Relaxed structures from a DFT study of these cases:
- benzoic acid adsorbed on amorphous Si3N4 with 4.3 NH2 and 4.3 NH per nm²
- the reaction PhCOOH → C7H5O2* + H* (PhCOOH = benzoic acid) on amorphous Si3N4 with 4.3 NH2 and 4.3 NH per nm²
- the reaction PhCOOH → C7H5O2* + H* (by O-H scission, opening one of the surface's Si-N bonds; PhCOOH = benzoic acid) on amorphous Si3N4 with 4.3 NH2 and 4.3 NH per nm²
- the reaction NH2* + PhCOOH → C7H5O2* + NH3 (PhCOOH = benzoic acid) on amorphous Si3N4 with 4.3 NH2 and 4.3 NH per nm²

They can include metastable forms and reference structures, such as a clean host or a free molecule. Learned potentials proposed many of the starting structures, and made any amorphous part.

A slab (C7H34N46O2Si31), relaxed in r2SCAN+rVV10 with the first 39 atoms held:
120
Lattice="10.7284 0 0 0.5929 10.8538 0 0 0 30" pbc="T T F"
H 2.188 4.547 6
H 5.754 2.33 6.18
H 10.494 4.26 6.169
H 3.997 7.335 6.398
H 6.981 8.052 6.418
H 3.483 2.948 6.589
H 6.258 10.457 6.727
H 5.228 4.858 6.786
Si 1.007 4.578 6.898
H 1.956 8.568 7.009
H 10.335 1.802 7.178
N 3.734 6.919 7.282
Si 5.192 1.868 7.478
N 3.711 2.662 7.536
N 8.811 6.255 7.483
H 2.967 10.382 7.474
N 5.474 0.144 7.553
H 8.732 0.884 7.606
H 11.187 8.916 7.608
N 0.959 6.191 7.706
Si 7.428 7.49 7.714
N 8.138 0.096 7.828
Si 4.791 5.75 7.882
Si 2.231 7.385 7.867
N 10.335 8.554 8.019
N 1.193 3.546 8.276
Si 10.277 6.88 8.401
N 3.258 10.443 8.433
Si 10.619 2.415 8.501
N 6.178 6.616 8.522
Si 6.696 0.455 8.708
N 6.376 2.136 8.84
Si 2.89 3.427 8.774
Si 9.291 9.658 8.783
Si 8.696 4.95 8.914
N 7.897 8.588 8.904
N 9.094 3.269 8.985
N 3.942 4.813 9.137
N 2.371 7.853 9.543
Si 2.258 0.793 9.618
N 0.537 1.139 9.564
Si 3.486 9.261 9.627
Si 7.497 3.03 9.839
N 9.806 5.95 9.786
N 7.272 4.74 9.888
N 3.08 2.255 9.99
N 4.978 8.628 10
Si 6.638 8.917 10.038
Si 6.427 6.2 10.217
N 7.098 10.531 10.341
N 9.642 10.521 10.32
Si 3.926 5.094 10.823
N 3.413 10.553 10.814
Si 10.516 0.282 10.902
Si 1.963 7.065 11.093
N 7.034 7.593 11.097
N 5.013 6.284 11.249
N 2.304 5.35 11.284
N 7.788 2.462 11.46
Si 10.034 5.745 11.453
Si 8.415 10.342 11.512
Si 3.656 2.448 11.612
N 4.641 3.788 11.589
Si 4.708 7.945 11.616
N 0.948 9.701 11.636
N 11.1 7.073 11.714
N 10.527 4.119 11.859
N 3.029 7.985 12.145
N 4.734 1.267 12.24
N 10.48 1.362 12.277
Si 9.428 2.777 12.294
Si 4.37 10.707 12.271
Si 1.462 4.272 12.4
Si 10.618 8.567 12.389
N 8.946 8.868 12.379
Si 6.444 1.782 12.54
H 5.099 3.994 12.475
N 8.713 6.021 12.499
N 2.227 2.702 12.561
Si 7.904 7.506 12.555
N 5.251 9.278 12.594
Si 2.148 9.361 12.822
N 7.372 0.393 12.899
Si 1.274 1.421 13.227
H 8.638 5.372 13.275
N 2.925 10.827 13.326
H 5.756 9.099 13.457
H 7.805 10.671 13.714
N 6.178 2.907 13.807
N 8.997 3.167 13.932
N 1.489 5.084 13.929
N 0.865 8.734 13.887
N 6.996 7.602 14.021
H 2.292 5.682 14.075
H 6.973 3.405 14.186
H 6.417 6.798 14.231
H 8.61 2.37 14.429
H 9.839 3.423 14.441
H 1.011 7.872 14.406
H 5.502 2.652 14.511
H 1.348 4.496 14.74
N 0.829 1.913 14.824
H 7.582 7.82 14.826
H 10.935 9.687 14.886
H 0.13 1.303 15.241
H 1.632 1.927 15.441
O 10.407 10.397 15.487
O 8.98 8.701 15.789
C 9.252 9.89 15.863
H 6.619 9.578 16.052
C 7.681 0.046 16.366
C 6.919 10.565 16.383
H 4.331 0.375 16.801
C 5.383 0.637 16.808
C 8.083 1.312 16.792
H 9.134 1.57 16.783
C 5.791 1.892 17.249
C 7.141 2.227 17.244
H 5.058 2.609 17.599
H 7.46 3.203 17.588

A slab (C7H34N46O2Si31), relaxed in r2SCAN+rVV10 with the first 39 atoms held:
120
Lattice="10.7284 0 0 0.5929 10.8538 0 0 0 30" pbc="T T F"
H 2.188 4.547 6
H 5.754 2.33 6.18
H 10.494 4.26 6.169
H 3.997 7.335 6.398
H 6.981 8.052 6.418
H 3.483 2.948 6.589
H 6.258 10.457 6.727
H 5.228 4.858 6.786
Si 1.007 4.578 6.898
H 1.956 8.568 7.009
H 10.335 1.802 7.178
N 3.734 6.919 7.282
Si 5.192 1.868 7.478
N 3.711 2.662 7.536
N 8.811 6.255 7.483
H 2.967 10.382 7.474
N 5.474 0.144 7.553
H 8.732 0.884 7.606
H 11.187 8.916 7.608
N 0.959 6.191 7.706
Si 7.428 7.49 7.714
N 8.138 0.096 7.828
Si 4.791 5.75 7.882
Si 2.231 7.385 7.867
N 10.335 8.554 8.019
N 1.193 3.546 8.276
Si 10.277 6.88 8.401
N 3.258 10.443 8.433
Si 10.619 2.415 8.501
N 6.178 6.616 8.522
Si 6.696 0.455 8.708
N 6.376 2.136 8.84
Si 2.89 3.427 8.774
Si 9.291 9.658 8.783
Si 8.696 4.95 8.914
N 7.897 8.588 8.904
N 9.094 3.269 8.985
N 3.942 4.813 9.137
N 2.371 7.853 9.543
Si 2.258 0.792 9.618
N 0.537 1.139 9.564
Si 3.486 9.261 9.627
Si 7.497 3.03 9.839
N 9.806 5.95 9.786
N 7.272 4.74 9.888
N 3.081 2.254 9.989
N 4.978 8.628 10
Si 6.639 8.917 10.038
Si 6.427 6.2 10.217
N 7.098 10.531 10.341
N 9.642 10.521 10.32
Si 3.926 5.094 10.823
N 3.413 10.553 10.815
Si 10.516 0.282 10.902
Si 1.963 7.066 11.093
N 7.033 7.593 11.098
N 5.013 6.284 11.248
N 2.304 5.35 11.283
N 7.788 2.462 11.46
Si 10.034 5.745 11.453
Si 8.415 10.343 11.513
Si 3.656 2.448 11.612
N 4.64 3.788 11.589
Si 4.708 7.945 11.615
N 0.948 9.701 11.635
N 11.1 7.073 11.715
N 10.528 4.119 11.858
N 3.029 7.985 12.145
N 4.734 1.267 12.24
N 10.48 1.362 12.277
Si 9.429 2.777 12.294
Si 4.37 10.707 12.271
Si 1.462 4.272 12.4
Si 10.618 8.567 12.39
N 8.947 8.869 12.379
Si 6.444 1.782 12.54
H 5.099 3.993 12.475
N 8.713 6.021 12.499
N 2.227 2.701 12.56
Si 7.904 7.506 12.555
N 5.251 9.278 12.594
Si 2.148 9.361 12.822
N 7.371 0.393 12.899
Si 1.274 1.421 13.227
H 8.638 5.373 13.275
N 2.925 10.827 13.326
H 5.757 9.098 13.457
H 7.802 10.671 13.713
N 6.179 2.911 13.804
N 8.998 3.17 13.93
N 1.492 5.083 13.929
N 0.865 8.734 13.888
N 6.998 7.603 14.022
H 2.291 5.687 14.072
H 6.974 3.411 14.179
H 6.421 6.798 14.236
H 8.609 2.375 14.43
H 9.839 3.427 14.439
H 1.011 7.873 14.407
H 5.505 2.656 14.511
H 1.358 4.493 14.741
N 0.829 1.913 14.823
H 7.584 7.826 14.826
H 10.94 9.682 14.886
H 0.129 1.305 15.24
H 1.632 1.925 15.441
O 10.413 10.394 15.492
O 8.978 8.705 15.793
C 9.255 9.893 15.864
H 6.621 9.587 16.046
C 7.684 0.054 16.358
C 6.921 10.577 16.369
H 4.332 0.397 16.764
C 5.384 0.656 16.777
C 8.086 1.323 16.776
H 9.138 1.579 16.772
C 5.792 1.915 17.207
C 7.143 2.245 17.21
H 5.058 2.639 17.54
H 7.462 3.225 17.545

A slab (C7H34N46O2Si31), relaxed in r2SCAN+rVV10 with the first 39 atoms held:
120
Lattice="10.7284 0 0 0.5929 10.8538 0 0 0 30" pbc="T T F"
H 2.188 4.547 6
H 5.754 2.33 6.18
H 10.494 4.26 6.169
H 3.997 7.335 6.398
H 6.981 8.052 6.418
H 3.483 2.948 6.589
H 6.258 10.457 6.727
H 5.228 4.858 6.786
Si 1.007 4.578 6.898
H 1.956 8.568 7.009
H 10.335 1.802 7.178
N 3.734 6.919 7.282
Si 5.192 1.868 7.478
N 3.711 2.662 7.536
N 8.811 6.255 7.483
H 2.967 10.382 7.474
N 5.474 0.144 7.553
H 8.732 0.884 7.606
H 11.187 8.916 7.608
N 0.959 6.191 7.706
Si 7.428 7.49 7.714
N 8.138 0.096 7.828
Si 4.791 5.75 7.882
Si 2.231 7.385 7.867
N 10.335 8.554 8.019
N 1.193 3.546 8.276
Si 10.277 6.88 8.401
N 3.258 10.443 8.433
Si 10.619 2.415 8.501
N 6.178 6.616 8.522
Si 6.696 0.455 8.708
N 6.376 2.136 8.84
Si 2.89 3.427 8.774
Si 9.291 9.658 8.783
Si 8.696 4.95 8.914
N 7.897 8.588 8.904
N 9.094 3.269 8.985
N 3.942 4.813 9.137
N 2.371 7.853 9.543
Si 2.261 0.794 9.616
N 0.54 1.139 9.564
Si 3.486 9.262 9.631
Si 7.495 3.03 9.838
N 9.804 5.96 9.786
N 7.274 4.741 9.891
N 3.079 2.263 9.997
N 4.979 8.626 10.001
Si 6.639 8.917 10.041
Si 6.426 6.203 10.216
N 7.103 10.531 10.344
N 9.645 10.52 10.315
Si 3.922 5.101 10.82
N 3.426 10.561 10.807
Si 10.526 0.262 10.9
Si 1.961 7.079 11.104
N 7.04 7.59 11.097
N 5.013 6.286 11.247
N 2.298 5.349 11.276
Si 10.031 5.749 11.449
N 7.782 2.461 11.459
Si 8.425 10.335 11.512
Si 3.659 2.446 11.617
N 4.635 3.796 11.602
Si 4.699 7.947 11.619
N 0.966 9.679 11.617
N 10.518 4.11 11.823
N 11.109 7.052 11.766
N 3.033 7.995 12.144
N 4.738 1.268 12.239
N 10.48 1.357 12.269
Si 9.419 2.766 12.277
Si 1.45 4.243 12.347
Si 4.373 10.705 12.266
Si 10.639 8.577 12.441
N 8.961 8.863 12.375
Si 6.443 1.772 12.549
H 5.059 4.058 12.484
N 8.725 6.023 12.513
Si 7.919 7.511 12.546
N 2.226 2.7 12.574
N 5.259 9.28 12.589
N 7.382 0.389 12.896
Si 2.14 9.364 12.856
Si 1.268 1.399 13.223
H 8.588 5.324 13.236
N 2.94 10.838 13.317
H 5.766 9.115 13.453
H 7.867 10.682 13.728
N 6.199 2.813 13.887
N 8.987 3.209 13.901
N 0.86 8.809 13.886
N 1.553 4.956 13.953
H 1.146 5.882 14.042
N 7.016 7.635 14.013
H 6.824 3.571 14.112
H 6.353 6.894 14.211
H 5.285 2.905 14.299
H 8.448 2.508 14.397
H 9.831 3.36 14.444
H 2.987 5.224 14.479
H 1.026 8.157 14.641
H 1.157 4.35 14.667
N 0.786 1.863 14.825
O 3.917 5.414 14.938
H 7.554 7.799 14.855
H 10.75 1.3 15.181
H 1.55 1.783 15.487
C 3.79 6.507 15.674
O 2.781 7.192 15.718
H 5.912 4.904 16.279
C 5.013 6.843 16.458
C 6.026 5.908 16.671
H 4.344 8.844 16.784
C 5.144 8.136 16.963
C 7.165 6.266 17.379
H 7.949 5.537 17.547
C 6.291 8.497 17.654
C 7.302 7.562 17.864
H 6.399 9.505 18.034
H 8.197 7.844 18.406

A slab (C7H34N46O2Si31), relaxed in r2SCAN+rVV10 with the first 39 atoms held:
120
Lattice="10.7284 0 0 0.5929 10.8538 0 0 0 30" pbc="T T F"
H 2.188 4.547 6
H 5.754 2.33 6.18
H 10.494 4.26 6.169
H 3.997 7.335 6.398
H 6.981 8.052 6.418
H 3.483 2.948 6.589
H 6.258 10.457 6.727
H 5.228 4.858 6.786
Si 1.007 4.578 6.898
H 1.956 8.568 7.009
H 10.335 1.802 7.178
N 3.734 6.919 7.282
Si 5.192 1.868 7.478
N 3.711 2.662 7.536
N 8.811 6.255 7.483
H 2.967 10.382 7.474
N 5.474 0.144 7.553
H 8.732 0.884 7.606
H 11.187 8.916 7.608
N 0.959 6.191 7.706
Si 7.428 7.49 7.714
N 8.138 0.096 7.828
Si 4.791 5.75 7.882
Si 2.231 7.385 7.867
N 10.335 8.554 8.019
N 1.193 3.546 8.276
Si 10.277 6.88 8.401
N 3.258 10.443 8.433
Si 10.619 2.415 8.501
N 6.178 6.616 8.522
Si 6.696 0.455 8.708
N 6.376 2.136 8.84
Si 2.89 3.427 8.774
Si 9.291 9.658 8.783
Si 8.696 4.95 8.914
N 7.897 8.588 8.904
N 9.094 3.269 8.985
N 3.942 4.813 9.137
N 2.371 7.853 9.543
Si 2.252 0.803 9.605
N 0.536 1.132 9.578
Si 3.467 9.264 9.642
Si 7.493 3.033 9.831
N 9.8 5.96 9.785
N 7.273 4.741 9.887
N 3.077 2.263 9.994
N 4.97 8.644 10.008
Si 6.636 8.917 10.039
Si 6.425 6.201 10.215
N 7.119 10.532 10.341
N 9.689 10.47 10.331
Si 3.905 5.108 10.819
N 3.391 10.579 10.818
Si 10.565 0.216 10.941
Si 1.944 7.09 11.091
N 7.032 7.593 11.098
N 2.274 5.36 11.244
N 5.013 6.281 11.237
N 7.778 2.471 11.453
Si 10.029 5.766 11.451
Si 8.439 10.331 11.51
Si 3.642 2.458 11.617
N 4.61 3.805 11.608
Si 4.683 7.931 11.616
N 11.092 7.086 11.738
N 10.52 4.135 11.839
N 1.035 9.71 11.787
N 3.025 7.967 12.123
N 4.735 1.273 12.227
Si 4.407 10.698 12.191
N 10.451 1.378 12.261
Si 9.413 2.801 12.264
Si 1.462 4.296 12.383
Si 10.634 8.6 12.449
N 8.948 8.871 12.373
Si 6.45 1.78 12.536
H 5.056 4.035 12.49
N 8.713 6.031 12.51
Si 7.913 7.52 12.547
N 2.203 2.714 12.567
N 5.246 9.277 12.578
N 7.382 0.395 12.889
Si 1.202 1.464 13.19
H 8.584 5.342 13.241
Si 2.211 9.18 13.16
N 2.357 0.022 13.338
H 5.81 9.141 13.412
H 7.86 10.685 13.719
N 6.174 2.862 13.832
N 8.987 3.215 13.901
N 1.639 5.02 13.936
H 1.38 5.993 14.032
N 7.034 7.674 14.028
N 0.727 8.738 13.964
H 6.888 3.473 14.196
H 2.733 0.054 14.312
H 6.386 6.944 14.3
H 8.555 2.454 14.414
H 5.38 2.727 14.435
H 9.824 3.471 14.414
O 3.158 8.58 14.612
H 1.358 4.484 14.745
H 0.73 8.092 14.739
N 0.789 1.824 14.825
H 7.586 7.925 14.838
H 10.766 1.264 15.207
H 3.746 6.359 15.26
H 1.56 1.819 15.483
C 3.964 9.057 15.5
O 4.191 10.259 15.692
C 4.459 6.65 16.025
C 4.668 8.005 16.295
H 5.027 4.637 16.502
C 5.186 5.688 16.715
C 5.594 8.384 17.264
H 5.741 9.441 17.452
C 6.117 6.071 17.676
C 6.318 7.42 17.952
H 6.687 5.318 18.209
H 7.041 7.717 18.702

A slab (C7H34N46O2Si31), relaxed in r2SCAN+rVV10 with the first 39 atoms held:
120
Lattice="10.7284 0 0 0.5929 10.8538 0 0 0 30" pbc="T T F"
H 2.188 4.547 6
H 5.754 2.33 6.18
H 10.494 4.26 6.169
H 3.997 7.335 6.398
H 6.981 8.052 6.418
H 3.483 2.948 6.589
H 6.258 10.457 6.727
H 5.228 4.858 6.786
Si 1.007 4.578 6.898
H 1.956 8.568 7.009
H 10.335 1.802 7.178
N 3.734 6.919 7.282
Si 5.192 1.868 7.478
N 3.711 2.662 7.536
N 8.811 6.255 7.483
H 2.967 10.382 7.474
N 5.474 0.144 7.553
H 8.732 0.884 7.606
H 11.187 8.916 7.608
N 0.959 6.191 7.706
Si 7.428 7.49 7.714
N 8.138 0.096 7.828
Si 4.791 5.75 7.882
Si 2.231 7.385 7.867
N 10.335 8.554 8.019
N 1.193 3.546 8.276
Si 10.277 6.88 8.401
N 3.258 10.443 8.433
Si 10.619 2.415 8.501
N 6.178 6.616 8.522
Si 6.696 0.455 8.708
N 6.376 2.136 8.84
Si 2.89 3.427 8.774
Si 9.291 9.658 8.783
Si 8.696 4.95 8.914
N 7.897 8.588 8.904
N 9.094 3.269 8.985
N 3.942 4.813 9.137
N 2.371 7.853 9.543
Si 2.258 0.793 9.617
N 0.535 1.135 9.562
Si 3.486 9.26 9.628
Si 7.497 3.029 9.838
N 9.803 5.963 9.787
N 7.274 4.74 9.89
N 3.077 2.256 9.993
N 4.979 8.628 10
Si 6.639 8.915 10.039
Si 6.425 6.199 10.216
N 7.1 10.529 10.342
N 9.643 10.516 10.321
Si 3.922 5.094 10.825
N 3.414 10.553 10.813
Si 10.519 0.275 10.902
Si 1.968 7.059 11.099
N 7.037 7.589 11.096
N 5.011 6.285 11.246
N 2.295 5.342 11.269
Si 10.035 5.736 11.448
N 7.794 2.458 11.456
Si 8.417 10.335 11.513
Si 3.659 2.45 11.615
N 4.642 3.79 11.588
Si 4.707 7.944 11.616
N 0.948 9.687 11.63
N 10.529 4.108 11.82
N 0.386 7.047 11.767
N 3.031 7.991 12.14
N 4.741 1.267 12.235
N 10.488 1.356 12.276
Si 9.437 2.773 12.279
Si 4.38 10.708 12.265
Si 1.464 4.259 12.396
Si 10.623 8.562 12.406
N 8.951 8.858 12.382
Si 6.451 1.781 12.538
H 5.089 4.003 12.478
N 8.725 6.016 12.507
N 2.233 2.701 12.574
Si 7.904 7.497 12.554
N 5.259 9.278 12.589
Si 2.156 9.368 12.816
N 7.376 0.389 12.897
Si 1.279 1.414 13.232
H 8.588 5.328 13.238
N 2.938 10.829 13.321
H 5.758 9.102 13.457
H 7.809 10.674 13.716
N 6.189 2.908 13.799
N 9.017 3.178 13.917
N 0.871 8.777 13.896
N 1.56 4.953 13.972
N 6.989 7.586 14.016
H 1.065 5.82 14.125
H 6.976 3.416 14.178
H 6.365 6.808 14.199
H 8.625 2.39 14.424
H 9.864 3.436 14.417
H 5.493 2.681 14.493
H 1.041 7.979 14.499
H 1.371 4.305 14.727
N 0.832 1.872 14.838
H 7.574 7.756 14.832
H 10.882 9.752 14.896
H 0.092 1.298 15.228
H 1.625 1.82 15.469
O 10.321 10.428 15.481
O 8.995 8.654 15.803
C 9.193 9.857 15.861
H 6.577 9.405 16.035
C 6.821 10.416 16.338
C 8.156 10.822 16.332
H 4.192 0.139 16.679
C 5.228 0.454 16.702
C 7.89 1.268 16.72
H 8.927 1.582 16.72
C 5.56 1.746 17.098
C 6.892 2.148 17.115
H 4.781 2.441 17.391
H 7.151 3.154 17.423

A slab (C7H34N46O2Si31), relaxed in r2SCAN+rVV10 with the first 39 atoms held:
120
Lattice="10.7284 0 0 0.5929 10.8538 0 0 0 30" pbc="T T F"
H 2.188 4.547 6
H 5.754 2.33 6.18
H 10.494 4.26 6.169
H 3.997 7.335 6.398
H 6.981 8.052 6.418
H 3.483 2.948 6.589
H 6.258 10.457 6.727
H 5.228 4.858 6.786
Si 1.007 4.578 6.898
H 1.956 8.568 7.009
H 10.335 1.802 7.178
N 3.734 6.919 7.282
Si 5.192 1.868 7.478
N 3.711 2.662 7.536
N 8.811 6.255 7.483
H 2.967 10.382 7.474
N 5.474 0.144 7.553
H 8.732 0.884 7.606
H 11.187 8.916 7.608
N 0.959 6.191 7.706
Si 7.428 7.49 7.714
N 8.138 0.096 7.828
Si 4.791 5.75 7.882
Si 2.231 7.385 7.867
N 10.335 8.554 8.019
N 1.193 3.546 8.276
Si 10.277 6.88 8.401
N 3.258 10.443 8.433
Si 10.619 2.415 8.501
N 6.178 6.616 8.522
Si 6.696 0.455 8.708
N 6.376 2.136 8.84
Si 2.89 3.427 8.774
Si 9.291 9.658 8.783
Si 8.696 4.95 8.914
N 7.897 8.588 8.904
N 9.094 3.269 8.985
N 3.942 4.813 9.137
N 2.371 7.853 9.543
Si 2.258 0.794 9.615
N 0.537 1.137 9.56
Si 3.483 9.26 9.629
Si 7.497 3.029 9.839
N 9.803 5.961 9.788
N 7.274 4.74 9.89
N 3.073 2.259 9.993
N 4.979 8.63 9.994
Si 6.639 8.917 10.037
Si 6.425 6.198 10.216
N 7.101 10.529 10.343
N 9.639 10.523 10.317
Si 3.918 5.097 10.824
N 3.413 10.558 10.818
Si 10.52 0.27 10.892
Si 1.962 7.063 11.095
N 7.031 7.592 11.103
N 5.013 6.283 11.242
N 2.288 5.344 11.26
N 7.791 2.463 11.46
Si 10.038 5.742 11.45
Si 8.419 10.343 11.515
Si 3.657 2.449 11.613
N 4.626 3.797 11.603
Si 4.71 7.94 11.609
N 0.963 9.683 11.599
N 10.53 4.112 11.832
N 11.109 7.056 11.761
N 3.039 7.988 12.129
N 4.752 1.27 12.201
Si 4.406 10.709 12.246
N 10.479 1.352 12.27
Si 9.432 2.776 12.277
Si 1.47 4.262 12.393
Si 10.636 8.579 12.421
N 8.959 8.864 12.374
Si 6.448 1.781 12.544
H 5.062 4.003 12.5
N 8.722 6.02 12.508
Si 7.92 7.508 12.547
N 2.222 2.69 12.574
N 5.255 9.272 12.586
Si 2.151 9.356 12.804
N 7.377 0.391 12.902
Si 1.262 1.408 13.217
H 8.59 5.331 13.241
N 2.955 10.824 13.326
H 5.826 9.135 13.413
H 7.781 10.678 13.719
N 6.172 2.901 13.811
N 9.016 3.188 13.916
N 1.617 4.978 13.95
N 0.875 8.824 13.864
N 7.04 7.648 14.032
H 1.298 5.929 14.063
H 6.945 3.441 14.171
H 6.411 6.899 14.295
H 8.589 2.417 14.42
H 9.864 3.426 14.422
H 5.531 2.591 14.528
H 0.989 8.16 14.616
H 1.381 4.408 14.749
N 0.807 1.817 14.836
H 7.576 7.928 14.843
H 3.458 10.457 14.865
O 5.117 0.194 15.198
H 0.07 1.235 15.215
H 1.586 1.795 15.485
O 3.803 9.98 15.708
C 5.102 10.194 15.828
H 7.588 10.417 16.703
C 5.783 9.277 16.78
H 4.118 7.951 17.013
C 7.114 9.534 17.114
C 5.147 8.145 17.286
C 7.802 8.667 17.948
C 5.844 7.27 18.11
H 8.83 8.875 18.215
C 7.168 7.53 18.442
H 5.354 6.382 18.491
H 7.709 6.846 19.085

A slab (H28N46Si31), relaxed in r2SCAN+rVV10 with the first 39 atoms held:
105
Lattice="10.7284 0 0 0.5929 10.8538 0 0 0 30" pbc="T T F"
H 2.188 4.547 6
H 5.754 2.33 6.18
H 10.494 4.26 6.169
H 3.997 7.335 6.398
H 6.981 8.052 6.418
H 3.483 2.948 6.589
H 6.258 10.457 6.727
H 5.228 4.858 6.786
Si 1.007 4.578 6.898
H 1.956 8.568 7.009
H 10.335 1.802 7.178
N 3.734 6.919 7.282
Si 5.192 1.868 7.478
N 3.711 2.662 7.536
N 8.811 6.255 7.483
H 2.967 10.382 7.474
N 5.474 0.144 7.553
H 8.732 0.884 7.606
H 11.187 8.916 7.608
N 0.959 6.191 7.706
Si 7.428 7.49 7.714
N 8.138 0.096 7.828
Si 4.791 5.75 7.882
Si 2.231 7.385 7.867
N 10.335 8.554 8.019
N 1.193 3.546 8.276
Si 10.277 6.88 8.401
N 3.258 10.443 8.433
Si 10.619 2.415 8.501
N 6.178 6.616 8.522
Si 6.696 0.455 8.708
N 6.376 2.136 8.84
Si 2.89 3.427 8.774
Si 9.291 9.658 8.783
Si 8.696 4.95 8.914
N 7.897 8.588 8.904
N 9.094 3.269 8.985
N 3.942 4.813 9.137
N 2.371 7.853 9.543
Si 2.26 0.795 9.617
N 0.538 1.135 9.56
Si 3.486 9.261 9.627
Si 7.497 3.029 9.837
N 9.8 5.963 9.785
N 7.273 4.739 9.889
N 3.07 2.264 10.003
N 4.979 8.624 9.999
Si 6.639 8.916 10.039
Si 6.424 6.198 10.215
N 7.101 10.53 10.345
N 9.644 10.518 10.316
Si 3.917 5.096 10.823
N 3.428 10.558 10.806
Si 10.524 0.267 10.898
Si 1.962 7.067 11.099
N 7.037 7.588 11.096
N 5.013 6.282 11.248
N 2.291 5.345 11.269
Si 10.038 5.743 11.445
N 7.79 2.459 11.457
Si 8.424 10.337 11.511
Si 3.646 2.449 11.63
N 4.625 3.793 11.603
Si 4.701 7.942 11.613
N 0.965 9.682 11.613
N 10.531 4.11 11.806
N 11.109 7.055 11.755
N 3.034 7.987 12.146
N 4.741 1.271 12.244
N 10.479 1.356 12.267
Si 9.44 2.778 12.272
Si 4.381 10.704 12.26
Si 1.453 4.26 12.395
Si 10.637 8.574 12.422
N 8.958 8.862 12.376
Si 6.453 1.777 12.537
H 5.094 4.014 12.476
N 8.721 6.016 12.502
Si 7.921 7.504 12.539
N 2.218 2.696 12.6
N 5.266 9.275 12.583
Si 2.145 9.364 12.841
N 7.385 0.391 12.9
Si 1.264 1.387 13.236
H 8.608 5.335 13.244
N 2.95 10.826 13.315
H 5.76 9.114 13.454
H 7.842 10.668 13.717
N 6.207 2.889 13.817
N 9.039 3.226 13.906
N 0.86 8.807 13.876
N 1.441 4.978 13.965
H 1.64 5.965 14.033
N 7.037 7.626 14.034
H 6.974 3.439 14.175
H 6.407 6.86 14.244
H 9.873 3.568 14.377
H 8.671 2.464 14.463
H 5.45 2.743 14.465
H 0.951 8.127 14.617
H 1.866 4.458 14.716
N 0.768 1.754 14.849
H 7.63 7.778 14.84
H 10.659 1.262 15.131
H 1.488 1.549 15.531

A slab (H28N46Si31), relaxed in r2SCAN+rVV10 with the first 39 atoms held:
105
Lattice="10.7284 0 0 0.5929 10.8538 0 0 0 30" pbc="T T F"
H 2.188 4.547 6
H 5.754 2.33 6.18
H 10.494 4.26 6.169
H 3.997 7.335 6.398
H 6.981 8.052 6.418
H 3.483 2.948 6.589
H 6.258 10.457 6.727
H 5.228 4.858 6.786
Si 1.007 4.578 6.898
H 1.956 8.568 7.009
H 10.335 1.802 7.178
N 3.734 6.919 7.282
Si 5.192 1.868 7.478
N 3.711 2.662 7.536
N 8.811 6.255 7.483
H 2.967 10.382 7.474
N 5.474 0.144 7.553
H 8.732 0.884 7.606
H 11.187 8.916 7.608
N 0.959 6.191 7.706
Si 7.428 7.49 7.714
N 8.138 0.096 7.828
Si 4.791 5.75 7.882
Si 2.231 7.385 7.867
N 10.335 8.554 8.019
N 1.193 3.546 8.276
Si 10.277 6.88 8.401
N 3.258 10.443 8.433
Si 10.619 2.415 8.501
N 6.178 6.616 8.522
Si 6.696 0.455 8.708
N 6.376 2.136 8.84
Si 2.89 3.427 8.774
Si 9.291 9.658 8.783
Si 8.696 4.95 8.914
N 7.897 8.588 8.904
N 9.094 3.269 8.985
N 3.942 4.813 9.137
N 2.371 7.853 9.543
Si 2.261 0.795 9.617
N 0.54 1.137 9.561
Si 3.485 9.262 9.629
Si 7.499 3.027 9.839
N 9.797 5.968 9.782
N 7.276 4.74 9.896
N 3.079 2.261 9.997
N 4.979 8.626 9.999
Si 6.639 8.917 10.04
Si 6.424 6.198 10.215
N 7.103 10.53 10.344
N 9.648 10.523 10.318
Si 3.923 5.091 10.825
N 3.427 10.559 10.808
Si 10.531 0.27 10.905
Si 1.963 7.063 11.103
N 7.037 7.587 11.096
N 5.012 6.282 11.248
N 2.299 5.338 11.284
Si 10.029 5.745 11.438
N 7.795 2.453 11.458
Si 8.426 10.339 11.509
Si 3.656 2.448 11.622
N 4.643 3.788 11.595
Si 4.7 7.943 11.614
N 0.961 9.673 11.608
N 10.511 4.111 11.786
N 11.107 7.046 11.761
N 3.033 7.985 12.144
N 4.74 1.268 12.247
N 10.504 1.355 12.278
Si 9.448 2.757 12.273
Si 4.375 10.703 12.267
Si 1.428 4.238 12.368
Si 10.634 8.571 12.422
N 8.956 8.861 12.374
Si 6.455 1.772 12.543
H 5.11 4.004 12.472
N 8.73 6.026 12.515
Si 7.915 7.509 12.542
N 2.224 2.707 12.577
N 5.265 9.275 12.583
Si 2.14 9.358 12.834
N 7.389 0.387 12.901
H 8.53 5.306 13.198
Si 1.306 1.398 13.276
N 2.941 10.811 13.317
H 5.736 9.106 13.465
H 7.862 10.67 13.724
N 6.214 2.89 13.821
N 9.066 3.219 13.912
N 0.857 8.801 13.875
N 1.297 4.836 14
N 7.032 7.622 14.036
H 0.983 5.797 14.071
H 7.026 3.355 14.205
H 9.846 3.743 14.301
H 6.448 6.83 14.278
H 8.876 2.434 14.526
H 5.492 2.692 14.496
H 2.138 4.727 14.553
H 0.97 8.121 14.613
H 7.609 7.849 14.836
N 1.021 1.737 14.925
H 0.665 2.635 15.208
H 0.688 0.988 15.512
